Relaxed structures from a DFT study of Hg on Ga's site in InGaZnO4 (P2/m)

They can include metastable forms and reference structures, such as a clean host or a free molecule. Learned potentials proposed many of the starting structures, and made any amorphous part.

A periodic cell (Ga23HgIn24O96Zn24, charge +1), relaxed in HSE06:
168
Lattice="-6.6269 -7.6318 8.5523 -6.6422 7.5823 -8.6074 -3.3892 -9.5682 -8.6349" pbc="T T T"
O -9.976 -2.196 -15.042
O -13.361 -5.816 -12.812
O -6.688 -5.79 -12.778
O -8.364 -2.923 -12.79
O -10.006 -0.072 -12.814
O -10.003 -5.775 -12.693
O -11.644 -2.92 -12.682
O -8.309 2.81 -12.659
In -11.68 -4.852 -11.697
In -8.355 -4.842 -11.682
In -6.689 -1.96 -11.668
In -10.011 -2.022 -11.625
In -8.293 0.922 -11.618
O -11.702 -6.759 -10.702
O -6.726 -3.874 -10.677
O -8.387 -1.01 -10.69
O -8.363 -6.733 -10.567
O -10.012 -3.904 -10.552
Zn -11.653 -6.739 -8.719
Zn -5.136 -6.65 -8.671
Zn -6.71 -3.83 -8.693
Zn -8.347 -0.995 -8.685
Ga -14.902 -6.697 -8.649
Ga -8.385 -6.737 -8.626
Ga -10.02 -3.885 -8.604
Ga -5.032 -0.99 -8.602
Ga -6.674 1.855 -8.579
Zn -6.639 7.454 -8.642
O -13.355 -7.754 -8.474
O -6.788 -7.729 -8.435
O -8.406 -4.856 -8.417
O -10.056 -1.998 -8.444
O -6.715 3.737 -8.383
O -9.97 -7.673 -8.327
O -11.625 -4.805 -8.314
O -4.987 -4.722 -8.327
O -6.64 -1.897 -8.312
O -8.282 0.94 -8.317
O -14.811 -6.64 -6.573
O -13.379 -9.633 -6.482
O -6.749 -9.61 -6.457
O -8.414 -6.737 -6.466
O -10.04 -3.88 -6.471
O -11.676 -1.023 -6.469
O -9.954 -9.555 -6.359
O -11.58 -6.69 -6.365
O -5.181 -6.56 -6.44
O -3.41 -3.859 -6.431
O -13.229 -3.803 -6.357
O -5.055 -1.008 -6.438
O -6.702 1.83 -6.441
O -8.368 4.647 -6.43
O -6.642 -3.773 -6.346
O -8.275 -0.95 -6.346
O -9.921 1.877 -6.337
O -4.897 4.717 -6.293
Ga -14.927 -10.624 -6.17
Ga -8.351 -10.537 -6.167
Ga -9.99 -7.677 -6.163
Hg -3.358 -7.655 -6.187
Ga -11.635 -4.808 -6.163
Zn -11.662 -10.558 -6.1
Zn -13.242 -7.715 -6.078
Zn -6.76 -7.687 -6.05
Zn -8.336 -4.803 -6.075
Ga -5.038 -4.711 -6.123
Zn -9.981 -1.949 -6.061
Ga -6.663 -1.903 -6.136
Ga -8.304 0.924 -6.127
Zn -5.097 -10.591 -6.048
Zn -3.345 -1.912 -6.048
Zn -4.989 0.925 -6.039
Zn -6.641 3.766 -6.043
O -8.347 -10.532 -4.223
O -9.997 -7.675 -4.221
O -11.646 -4.819 -4.223
O -5.014 -4.799 -4.19
O -13.285 -1.943 -4.202
O -6.661 -1.932 -4.196
O -8.308 0.917 -4.191
O -9.996 -13.39 -4.094
O -11.649 -10.529 -4.114
O -13.296 -7.669 -4.102
O -6.646 -7.646 -4.077
O -8.302 -4.793 -4.091
O -9.954 -1.937 -4.083
O -3.312 -1.915 -4.061
O -11.605 0.916 -4.061
O -4.961 0.942 -4.055
In -11.668 -12.444 -3.103
In -8.355 -12.429 -3.1
In -10.001 -9.575 -3.117
In -6.687 -9.569 -3.091
In -11.637 -6.721 -3.101
In -8.338 -6.709 -3.092
In -13.286 -3.86 -3.106
In -9.975 -3.856 -3.093
In -6.671 -3.834 -3.076
In -3.346 -3.83 -3.068
In -11.621 -1.002 -3.067
In -8.306 -0.991 -3.08
In -4.992 -0.98 -3.071
In -9.955 1.857 -3.062
In -6.638 1.871 -3.063
In -5.056 -6.678 -3.024
In -1.674 -0.968 -3.034
In -3.319 1.881 -3.032
O -11.681 -14.371 -2.077
O -6.704 -11.486 -2.1
O -8.356 -8.629 -2.102
O -10.002 -5.772 -2.097
O -3.371 -5.775 -2.088
O -11.648 -2.926 -2.093
O -5.019 -2.901 -2.075
O -6.664 -0.046 -2.069
O -10 -11.471 -2.001
O -11.652 -8.625 -1.992
O -5 -8.595 -1.973
O -13.28 -5.762 -1.977
O -6.685 -5.737 -1.952
O -8.313 -2.893 -1.96
O -9.949 -0.046 -1.964
O -8.371 -14.345 -1.946
O -1.676 -2.884 -1.937
O -3.328 -0.026 -1.934
Ga -10.011 -11.458 -0.066
Zn -6.664 -11.436 -0.115
Zn -8.326 -8.606 -0.117
Zn -9.969 -5.77 -0.112
Zn -3.35 -5.743 -0.083
Zn -11.606 -2.944 -0.112
Zn -4.997 -2.89 -0.088
Zn -6.638 -0.036 -0.088
Ga -5.018 -8.599 -0.012
Ga -6.678 -5.752 -0.002
Ga -8.316 -2.91 -0.018
Ga -1.7 -2.905 0.007
Ga -9.948 -0.063 -0.029
Ga -3.348 -0.037 0.003
O -8.392 -12.408 0.132
O -10.044 -9.586 0.162
O -11.688 -6.745 0.16
O -5.064 -6.721 0.16
O -6.707 -3.876 0.19
O -8.346 -1.031 0.198
O -1.753 -1.027 0.203
O -9.934 -15.256 0.35
O -6.616 -9.511 0.271
O -8.269 -6.68 0.292
O -9.902 -3.843 0.288
O -3.3 -3.816 0.296
O -11.522 -1.009 0.263
O -4.94 -0.959 0.32
O -6.686 -5.772 2.153
O -8.333 -2.923 2.157
O -8.246 -8.57 2.253
O -9.892 -5.735 2.259
O -4.92 -2.85 2.278
Zn -8.305 -12.324 2.525
Ga -6.63 -9.516 2.459
Ga -8.283 -6.695 2.458
Ga -9.912 -3.866 2.46
Ga -3.325 -3.834 2.484
Zn -4.987 -6.683 2.561
Zn -6.632 -3.836 2.55
O -8.289 -6.695 4.408
In -6.636 -5.735 5.526
O -6.658 -7.638 6.56

A periodic cell (Ga23HgIn24O96Zn24, charge -1), relaxed in HSE06:
168
Lattice="-6.6269 -7.6318 8.5523 -6.6422 7.5823 -8.6074 -3.3892 -9.5682 -8.6349" pbc="T T T"
O -9.964 -2.28 -15.117
O -13.34 -5.798 -12.837
O -6.696 -5.78 -12.791
O -8.369 -2.917 -12.786
O -9.997 -5.759 -12.711
O -11.635 -2.904 -12.671
O -8.321 2.785 -12.65
O -10.021 -0.074 -12.525
In -11.675 -4.835 -11.713
In -8.357 -4.826 -11.693
In -6.694 -1.962 -11.673
In -10.009 -1.989 -11.58
In -8.339 0.896 -11.573
O -11.682 -6.744 -10.724
O -6.731 -3.872 -10.681
O -8.377 -6.717 -10.58
O -8.326 -1.051 -10.608
O -10.012 -3.896 -10.541
Zn -11.673 -6.753 -8.731
Zn -6.701 -3.842 -8.698
O -13.342 -7.781 -8.558
Ga -14.954 -6.734 -8.634
Ga -8.374 -6.745 -8.633
Zn -5.053 -6.68 -8.62
Ga -10.026 -3.897 -8.599
Zn -8.34 -1.006 -8.641
Ga -5.026 -0.992 -8.603
Ga -6.674 1.862 -8.578
O -6.795 -7.736 -8.485
O -8.405 -4.86 -8.411
O -4.981 -4.694 -8.38
O -10.063 -2.01 -8.399
O -6.714 3.743 -8.389
O -9.972 -7.669 -8.343
O -11.633 -4.815 -8.315
O -6.62 -1.906 -8.28
O -8.278 0.942 -8.286
O -14.753 -6.621 -6.671
O -13.386 -9.64 -6.488
O -6.743 -9.603 -6.456
O -8.419 -6.754 -6.467
O -5.255 -6.516 -6.498
O -10.047 -3.907 -6.462
O -11.688 -1.026 -6.454
O -9.958 -9.557 -6.358
O -11.586 -6.712 -6.366
O -3.418 -3.87 -6.418
O -5.046 -0.998 -6.421
O -6.694 1.847 -6.44
O -8.362 4.667 -6.438
O -13.239 -3.824 -6.343
O -6.645 -3.772 -6.333
O -8.274 -0.951 -6.342
O -9.927 1.886 -6.343
O -4.882 4.718 -6.315
Ga -14.948 -10.616 -6.178
Ga -8.343 -10.525 -6.171
Ga -9.995 -7.681 -6.168
Ga -11.653 -4.833 -6.17
Zn -11.676 -10.551 -6.111
Zn -13.29 -7.71 -6.082
Hg -3.368 -7.659 -6.079
Zn -8.326 -4.821 -6.083
Ga -5.046 -4.738 -6.121
Zn -9.987 -1.968 -6.075
Ga -6.652 -1.908 -6.145
Ga -8.301 0.933 -6.14
Zn -6.635 3.795 -6.062
Zn -5.061 -10.558 -6.047
Zn -6.73 -7.671 -6.04
Zn -3.344 -1.934 -6.047
Zn -4.984 0.934 -6.042
O -8.34 -10.525 -4.229
O -9.999 -7.677 -4.221
O -11.651 -4.841 -4.226
O -5.016 -4.802 -4.171
O -13.291 -1.966 -4.211
O -6.658 -1.932 -4.202
O -8.3 0.925 -4.21
O -9.996 -13.399 -4.083
O -11.655 -10.528 -4.123
O -13.314 -7.671 -4.093
O -6.645 -7.644 -4.055
O -8.3 -4.804 -4.092
O -9.955 -1.954 -4.1
O -3.311 -1.919 -4.059
O -11.612 0.917 -4.056
O -4.959 0.955 -4.062
In -11.668 -12.444 -3.096
In -8.346 -12.427 -3.1
In -10.001 -9.576 -3.133
In -6.681 -9.566 -3.084
In -11.653 -6.732 -3.106
In -8.332 -6.717 -3.087
In -13.301 -3.879 -3.12
In -9.977 -3.869 -3.106
In -6.663 -3.844 -3.081
In -3.348 -3.833 -3.064
In -11.624 -1.012 -3.068
In -8.302 -0.994 -3.107
In -4.99 -0.974 -3.082
In -9.949 1.867 -3.069
In -6.634 1.884 -3.078
In -5.03 -6.692 -2.97
In -1.671 -0.969 -3.026
In -3.316 1.892 -3.021
O -11.714 -14.347 -2.092
O -6.693 -11.479 -2.103
O -8.365 -8.634 -2.095
O -10.007 -5.785 -2.102
O -11.649 -2.955 -2.115
O -5.028 -2.885 -2.073
O -6.666 -0.039 -2.086
O -8.303 -14.308 -1.999
O -10.001 -11.447 -2.031
O -11.646 -8.628 -1.989
O -13.289 -5.774 -1.967
O -3.377 -5.7 -2.003
O -8.31 -2.899 -1.975
O -9.924 -0.061 -2.013
O -3.346 -0.029 -1.955
O -5.058 -8.63 -1.893
O -6.686 -5.74 -1.938
O -1.675 -2.892 -1.939
Ga -10.011 -11.457 -0.088
Zn -6.689 -11.461 -0.113
Zn -8.328 -8.611 -0.112
Zn -9.964 -5.773 -0.116
Zn -11.603 -2.933 -0.127
Zn -4.999 -2.88 -0.09
Ga -9.939 -0.066 -0.067
Zn -6.635 -0.03 -0.104
Ga -5.04 -8.613 0.029
Ga -6.681 -5.754 0.011
Zn -3.358 -5.724 -0.033
Ga -8.312 -2.911 -0.03
Ga -1.696 -2.876 0.006
Zn -13.245 -0.086 -0.046
Ga -3.346 -0.029 -0.008
O -9.93 -15.25 0.07
O -8.413 -12.394 0.066
O -10.043 -9.583 0.171
O -11.688 -6.745 0.164
O -5.073 -6.727 0.191
O -6.705 -3.875 0.184
O -11.489 -1.018 0.181
O -8.333 -1.035 0.182
O -1.765 -1.011 0.153
O -6.641 -9.534 0.32
O -8.27 -6.687 0.287
O -9.894 -3.848 0.269
O -3.3 -3.786 0.322
O -4.943 -0.951 0.317
O -6.696 -5.765 2.149
O -8.328 -2.922 2.147
O -8.255 -8.564 2.269
O -9.885 -5.73 2.254
O -4.931 -2.84 2.28
Zn -8.321 -12.386 2.52
Ga -6.646 -9.538 2.458
Ga -8.283 -6.694 2.491
Ga -9.909 -3.86 2.459
Ga -3.319 -3.811 2.471
Zn -4.999 -6.679 2.581
Zn -6.634 -3.834 2.575
O -8.284 -6.687 4.423
In -6.622 -5.728 5.629
O -6.653 -7.682 6.538

A periodic cell (Ga23HgIn24O96Zn24, charge +1), relaxed in HSE06:
168
Lattice="-6.6269 -7.6318 8.5523 -6.6422 7.5823 -8.6074 -3.3892 -9.5682 -8.6349" pbc="T T T"
O -9.976 -2.195 -15.044
O -13.362 -5.815 -12.814
O -6.688 -5.79 -12.779
O -8.364 -2.922 -12.792
O -10.006 -0.072 -12.816
O -10.003 -5.775 -12.695
O -11.644 -2.919 -12.683
O -8.309 2.81 -12.661
In -11.681 -4.852 -11.699
In -8.355 -4.842 -11.683
In -6.689 -1.96 -11.67
In -10.011 -2.022 -11.627
In -8.293 0.923 -11.619
O -11.702 -6.759 -10.704
O -6.726 -3.873 -10.679
O -8.387 -1.009 -10.691
O -8.363 -6.732 -10.568
O -10.012 -3.903 -10.554
Ga -14.902 -6.697 -8.651
Zn -11.653 -6.738 -8.721
Zn -5.137 -6.65 -8.673
Zn -6.71 -3.83 -8.695
Zn -8.347 -0.994 -8.687
Ga -8.386 -6.737 -8.628
Ga -10.02 -3.884 -8.606
Ga -5.033 -0.99 -8.604
Ga -6.674 1.855 -8.58
Zn -6.639 7.454 -8.644
O -13.355 -7.754 -8.476
O -6.788 -7.729 -8.437
O -8.406 -4.855 -8.418
O -10.056 -1.997 -8.445
O -6.715 3.737 -8.385
O -9.97 -7.672 -8.329
O -11.625 -4.805 -8.316
O -4.987 -4.721 -8.329
O -6.64 -1.897 -8.314
O -8.282 0.94 -8.318
O -14.811 -6.639 -6.575
O -13.379 -9.633 -6.483
O -6.749 -9.609 -6.458
O -8.415 -6.736 -6.468
O -10.04 -3.879 -6.473
O -11.676 -1.022 -6.47
O -9.955 -9.554 -6.36
O -11.58 -6.689 -6.366
O -5.181 -6.559 -6.442
O -3.41 -3.858 -6.433
O -13.229 -3.802 -6.359
O -5.055 -1.007 -6.44
O -6.702 1.831 -6.442
O -8.369 4.648 -6.431
O -6.642 -3.773 -6.348
O -8.276 -0.949 -6.348
O -9.921 1.877 -6.339
O -4.897 4.717 -6.295
Ga -14.927 -10.624 -6.172
Ga -8.351 -10.537 -6.169
Ga -9.991 -7.676 -6.165
Hg -3.358 -7.655 -6.189
Ga -11.636 -4.807 -6.164
Zn -11.662 -10.557 -6.102
Zn -13.242 -7.715 -6.079
Zn -6.76 -7.686 -6.052
Zn -8.337 -4.802 -6.076
Ga -5.038 -4.711 -6.124
Zn -9.981 -1.949 -6.063
Ga -6.663 -1.903 -6.138
Ga -8.305 0.924 -6.129
Zn -5.097 -10.591 -6.049
Zn -3.345 -1.911 -6.05
Zn -4.99 0.925 -6.04
Zn -6.642 3.767 -6.045
O -8.347 -10.531 -4.225
O -9.997 -7.674 -4.223
O -11.646 -4.819 -4.225
O -5.014 -4.798 -4.192
O -13.286 -1.943 -4.204
O -6.661 -1.932 -4.198
O -8.308 0.918 -4.192
O -9.996 -13.39 -4.096
O -11.649 -10.528 -4.116
O -13.296 -7.668 -4.104
O -6.646 -7.646 -4.079
O -8.302 -4.793 -4.093
O -9.954 -1.936 -4.084
O -3.313 -1.915 -4.062
O -11.605 0.916 -4.063
O -4.962 0.942 -4.057
In -11.668 -12.443 -3.105
In -8.355 -12.429 -3.101
In -10.001 -9.575 -3.119
In -6.687 -9.569 -3.093
In -11.638 -6.72 -3.103
In -8.338 -6.709 -3.094
In -13.286 -3.86 -3.108
In -9.975 -3.856 -3.095
In -6.671 -3.833 -3.078
In -3.346 -3.83 -3.069
In -11.621 -1.002 -3.068
In -8.306 -0.99 -3.082
In -4.992 -0.979 -3.072
In -9.955 1.857 -3.064
In -6.638 1.871 -3.065
In -5.056 -6.677 -3.026
In -1.675 -0.968 -3.036
In -3.319 1.881 -3.034
O -11.681 -14.37 -2.079
O -6.704 -11.486 -2.102
O -8.356 -8.628 -2.104
O -10.002 -5.772 -2.099
O -3.371 -5.774 -2.09
O -11.648 -2.926 -2.095
O -5.019 -2.901 -2.076
O -6.664 -0.046 -2.071
O -10.001 -11.47 -2.003
O -11.652 -8.625 -1.994
O -5 -8.594 -1.975
O -13.28 -5.761 -1.979
O -6.685 -5.737 -1.954
O -8.313 -2.892 -1.962
O -9.949 -0.045 -1.966
O -8.372 -14.345 -1.947
O -1.676 -2.883 -1.938
O -3.328 -0.025 -1.936
Ga -10.011 -11.457 -0.068
Zn -6.664 -11.435 -0.117
Zn -8.326 -8.606 -0.119
Zn -9.969 -5.769 -0.114
Zn -3.35 -5.742 -0.084
Zn -11.606 -2.944 -0.113
Zn -4.997 -2.89 -0.09
Zn -6.638 -0.036 -0.089
Ga -5.019 -8.598 -0.014
Ga -6.678 -5.752 -0.004
Ga -8.316 -2.91 -0.02
Ga -1.7 -2.904 0.005
Ga -9.948 -0.062 -0.031
Ga -3.349 -0.037 0.001
O -8.392 -12.407 0.13
O -10.044 -9.586 0.16
O -11.688 -6.744 0.158
O -5.065 -6.721 0.158
O -6.708 -3.875 0.189
O -8.346 -1.031 0.197
O -1.754 -1.027 0.201
O -9.934 -15.256 0.348
O -6.617 -9.51 0.269
O -8.269 -6.68 0.29
O -9.902 -3.842 0.286
O -3.3 -3.816 0.294
O -11.522 -1.009 0.261
O -4.94 -0.959 0.318
O -6.686 -5.771 2.151
O -8.333 -2.923 2.155
O -8.246 -8.569 2.252
O -9.892 -5.735 2.258
O -4.92 -2.85 2.276
Zn -8.305 -12.323 2.523
Ga -6.63 -9.515 2.458
Ga -8.283 -6.695 2.456
Ga -9.912 -3.865 2.459
Zn -6.632 -3.836 2.548
Ga -3.326 -3.834 2.482
Zn -4.987 -6.682 2.56
O -8.289 -6.695 4.406
In -6.636 -5.734 5.524
O -6.658 -7.637 6.558

A periodic cell (Ga23HgIn24O96Zn24, net moment 1 μB), relaxed in HSE06:
168
Lattice="-6.6269 -7.6318 8.5523 -6.6422 7.5823 -8.6074 -3.3892 -9.5682 -8.6349" pbc="T T T"
O -9.969 -2.249 -15.082
O -13.355 -5.809 -12.82
O -6.689 -5.787 -12.781
O -8.363 -2.921 -12.789
O -10 -5.767 -12.703
O -11.642 -2.913 -12.677
O -10.013 -0.073 -12.676
O -8.316 2.799 -12.656
In -11.677 -4.843 -11.705
In -8.357 -4.833 -11.687
In -6.692 -1.961 -11.669
In -10.009 -2 -11.616
In -8.321 0.906 -11.606
O -11.693 -6.751 -10.713
O -6.728 -3.873 -10.678
O -8.359 -1.029 -10.651
O -8.37 -6.724 -10.573
O -10.012 -3.896 -10.549
Zn -11.661 -6.745 -8.725
Zn -6.707 -3.834 -8.695
Zn -8.345 -0.999 -8.667
Ga -14.919 -6.71 -8.637
Ga -8.381 -6.741 -8.63
Zn -5.103 -6.661 -8.645
Ga -10.023 -3.889 -8.605
Ga -5.03 -0.991 -8.603
Ga -6.675 1.857 -8.581
O -13.345 -7.769 -8.521
O -6.793 -7.733 -8.464
O -8.407 -4.857 -8.416
O -4.985 -4.705 -8.358
O -10.059 -2.003 -8.42
O -6.715 3.739 -8.386
O -9.971 -7.673 -8.336
O -11.628 -4.809 -8.315
O -6.631 -1.899 -8.297
O -8.281 0.941 -8.299
O -14.77 -6.624 -6.627
O -13.383 -9.638 -6.488
O -6.746 -9.607 -6.459
O -8.418 -6.745 -6.469
O -5.227 -6.533 -6.471
O -10.043 -3.893 -6.466
O -11.682 -1.025 -6.461
O -9.956 -9.557 -6.357
O -11.582 -6.701 -6.367
O -3.415 -3.865 -6.428
O -13.233 -3.811 -6.351
O -5.05 -1.003 -6.43
O -6.698 1.838 -6.44
O -8.367 4.655 -6.433
O -6.645 -3.772 -6.343
O -8.275 -0.95 -6.342
O -9.924 1.882 -6.339
O -4.888 4.715 -6.304
Ga -14.938 -10.622 -6.176
Ga -8.347 -10.532 -6.168
Ga -9.993 -7.679 -6.166
Ga -11.643 -4.82 -6.167
Zn -11.67 -10.555 -6.105
Zn -13.263 -7.714 -6.08
Hg -3.363 -7.655 -6.149
Zn -8.332 -4.812 -6.08
Ga -5.044 -4.724 -6.123
Zn -9.984 -1.958 -6.069
Ga -6.658 -1.905 -6.142
Ga -8.303 0.929 -6.134
Zn -6.638 3.779 -6.053
Zn -5.079 -10.577 -6.048
Zn -6.746 -7.679 -6.046
Zn -3.345 -1.923 -6.047
Zn -4.987 0.929 -6.04
O -8.343 -10.529 -4.226
O -9.998 -7.676 -4.221
O -11.649 -4.83 -4.225
O -5.015 -4.798 -4.182
O -13.289 -1.952 -4.204
O -6.658 -1.933 -4.199
O -8.305 0.922 -4.2
O -9.996 -13.392 -4.091
O -11.652 -10.53 -4.118
O -13.304 -7.672 -4.099
O -6.647 -7.647 -4.067
O -8.3 -4.799 -4.092
O -9.956 -1.946 -4.091
O -3.31 -1.917 -4.059
O -11.606 0.915 -4.061
O -4.959 0.948 -4.058
In -11.668 -12.444 -3.097
In -8.352 -12.43 -3.095
In -10.001 -9.576 -3.126
In -6.684 -9.568 -3.087
In -11.646 -6.726 -3.103
In -8.334 -6.714 -3.09
In -13.294 -3.871 -3.113
In -9.976 -3.863 -3.101
In -6.666 -3.84 -3.078
In -3.347 -3.832 -3.064
In -11.622 -1.007 -3.065
In -8.304 -0.993 -3.096
In -4.991 -0.977 -3.077
In -9.954 1.861 -3.061
In -6.636 1.877 -3.072
In -5.038 -6.687 -3.01
In -1.672 -0.969 -3.026
In -3.317 1.886 -3.022
O -11.69 -14.364 -2.08
O -6.699 -11.483 -2.101
O -8.36 -8.632 -2.099
O -10.004 -5.779 -2.1
O -11.65 -2.942 -2.105
O -5.024 -2.893 -2.074
O -6.665 -0.043 -2.079
O -8.348 -14.333 -1.965
O -10.001 -11.459 -2.016
O -11.649 -8.627 -1.991
O -13.287 -5.77 -1.974
O -3.374 -5.741 -2.048
O -8.311 -2.897 -1.969
O -9.936 -0.055 -1.989
O -5.025 -8.61 -1.936
O -6.682 -5.741 -1.948
O -1.675 -2.889 -1.938
O -3.337 -0.028 -1.944
Ga -10.011 -11.456 -0.077
Zn -6.675 -11.445 -0.114
Zn -8.326 -8.609 -0.115
Zn -9.967 -5.772 -0.115
Zn -3.353 -5.735 -0.061
Zn -11.603 -2.942 -0.12
Zn -4.998 -2.886 -0.089
Zn -13.256 -0.141 -0.065
Zn -6.637 -0.034 -0.097
Ga -5.028 -8.605 0.004
Ga -6.678 -5.754 0
Ga -8.314 -2.911 -0.025
Ga -1.699 -2.893 0.007
Ga -9.942 -0.066 -0.048
Ga -3.348 -0.035 -0.001
O -8.401 -12.398 0.095
O -9.931 -15.252 0.245
O -10.044 -9.583 0.166
O -11.688 -6.745 0.16
O -5.068 -6.724 0.179
O -6.706 -3.877 0.187
O -11.503 -1.016 0.218
O -8.339 -1.034 0.189
O -1.76 -1.022 0.175
O -6.627 -9.52 0.293
O -8.268 -6.683 0.289
O -9.897 -3.846 0.277
O -3.301 -3.804 0.307
O -4.943 -0.956 0.318
O -6.691 -5.768 2.153
O -8.331 -2.923 2.152
O -8.25 -8.568 2.26
O -9.888 -5.733 2.256
O -4.924 -2.846 2.278
Zn -8.312 -12.352 2.523
Ga -6.637 -9.525 2.46
Ga -8.283 -6.695 2.47
Ga -9.91 -3.864 2.461
Ga -3.324 -3.825 2.48
Zn -4.991 -6.682 2.567
Zn -6.633 -3.834 2.559
O -8.288 -6.692 4.414
In -6.631 -5.733 5.555
O -6.655 -7.651 6.554
